Relaxed crystal structures

BaCu4Se3 (Cmcm), relaxed in r2SCANh:
{"group": "Cmcm", "cell": {"a": 4.138, "b": 14.925, "c": 10.4}, "sites": [["Ba", "4c", 0, 0.2438, 0.25], ["Cu", "8f", 0, 0.0037, 0.1242], ["Cu", "8f", 0, 0.4135, 0.5144], ["Se", "4c", 0, 0.56, 0.25], ["Se", "8f", 0, 0.15, 0.5525]]}

BaCu4Se2S (Cmcm), relaxed in r2SCAN:
{"group": "Cmcm", "cell": {"a": 4.052, "b": 14.942, "c": 10.226}, "sites": [["Ba", "4c", 0, 0.2377, 0.25], ["Cu", "8f", 0, 0.0032, 0.1264], ["Cu", "8f", 0, 0.4142, 0.5254], ["S", "4c", 0, 0.5571, 0.25], ["Se", "8f", 0, 0.1497, 0.5539]]}

RaCu4Se3 (Cmcm), relaxed in r2SCAN:
{"group": "Cmcm", "cell": {"a": 4.124, "b": 15.306, "c": 10.483}, "sites": [["Ra", "4c", 0, 0.243, 0.25], ["Cu", "8f", 0, 0.0012, 0.1236], ["Cu", "8f", 0, 0.4173, 0.5156], ["Se", "4c", 0, 0.5554, 0.25], ["Se", "8f", 0, 0.1479, 0.5497]]}

KCuZrSe3 (Cmcm), relaxed in PBEsol:
{"group": "Cmcm", "cell": {"a": 3.839, "b": 14.579, "c": 10.063}, "sites": [["K", "4c", 0, 0.7497, 0.25], ["Cu", "4c", 0, 0.4683, 0.25], ["Zr", "4a", 0, 0, 0], ["Se", "8f", 0, 0.3756, 0.0542], ["Se", "4c", 0, 0.0692, 0.25]]}

KCuZrTeSe2 (Cmcm), relaxed in r2SCAN:
{"group": "Cmcm", "cell": {"a": 3.96, "b": 15.456, "c": 10.612}, "sites": [["K", "4c", 0, 0.7713, 0.25], ["Cu", "4c", 0, 0.4753, 0.25], ["Zr", "4a", 0, 0, 0], ["Se", "8f", 0, 0.3872, 0.063], ["Te", "4c", 0, 0.0834, 0.25]]}

KCuZrTeSe2 (C2/m), relaxed in r2SCAN:
{"group": "C2/m", "cell": {"a": 15.474, "b": 3.953, "c": 10.628, "beta": 96.85}, "sites": [["K", "4i", 0.7686, 0, 0.2155], ["Cu", "4i", 0.4765, 0, 0.2468], ["Zr", "2a", 0, 0, 0], ["Zr", "2c", 0, 0, 0.5], ["Se", "4i", 0.3865, 0, 0.0456], ["Se", "4i", 0.3873, 0, 0.4169], ["Te", "4i", 0.0852, 0, 0.2649]]}

KCuHfTeSe2 (C2/m), relaxed in r2SCAN:
{"group": "C2/m", "cell": {"a": 15.425, "b": 3.932, "c": 10.58, "beta": 96.34}, "sites": [["K", "4i", 0.7687, 0, 0.2185], ["Cu", "4i", 0.475, 0, 0.247], ["Hf", "2a", 0, 0, 0], ["Hf", "2c", 0, 0, 0.5], ["Se", "4i", 0.3868, 0, 0.0442], ["Se", "4i", 0.3875, 0, 0.421], ["Te", "4i", 0.084, 0, 0.2635]]}

KCuZrTeSe2 (Pnma), relaxed in r2SCAN:
{"group": "Pnma", "cell": {"a": 10.686, "b": 3.953, "c": 15.268}, "sites": [["K", "4c", 0.2935, 0.25, 0.0177], ["Cu", "4c", 0.2899, 0.75, 0.2269], ["Zr", "4c", 0.0602, 0.25, 0.2524], ["Se", "4c", 0.1083, 0.75, 0.1365], ["Se", "4c", 0.4787, 0.75, 0.1374], ["Te", "4c", 0.3017, 0.25, 0.3359]]}

KCuZrTeSe2 (Pnma), relaxed in r2SCAN:
{"group": "Pnma", "cell": {"a": 15.272, "b": 3.981, "c": 10.575}, "sites": [["K", "4c", 0.2408, 0.25, 0.4277], ["Cu", "4c", 0.0071, 0.75, 0.4068], ["Zr", "4c", 0.0125, 0.25, 0.1707], ["Se", "4c", 0.9109, 0.75, 0.0653], ["Se", "4c", 0.1203, 0.75, 0.244], ["Te", "4c", 0.8973, 0.25, 0.381]]}

KCuZrTeSe2 (P21/m), relaxed in r2SCAN:
{"group": "P2_1/m", "cell": {"a": 8.733, "b": 3.976, "c": 10.584, "beta": 119.24}, "sites": [["K", "2e", 0.4828, 0.25, 0.7683], ["Cu", "2e", 0.0128, 0.75, 0.5967], ["Zr", "2e", 0.0217, 0.25, 0.8386], ["Se", "2e", 0.8196, 0.75, 0.8624], ["Se", "2e", 0.2388, 0.75, 0.8516], ["Te", "2e", 0.7928, 0.25, 0.5355]]}
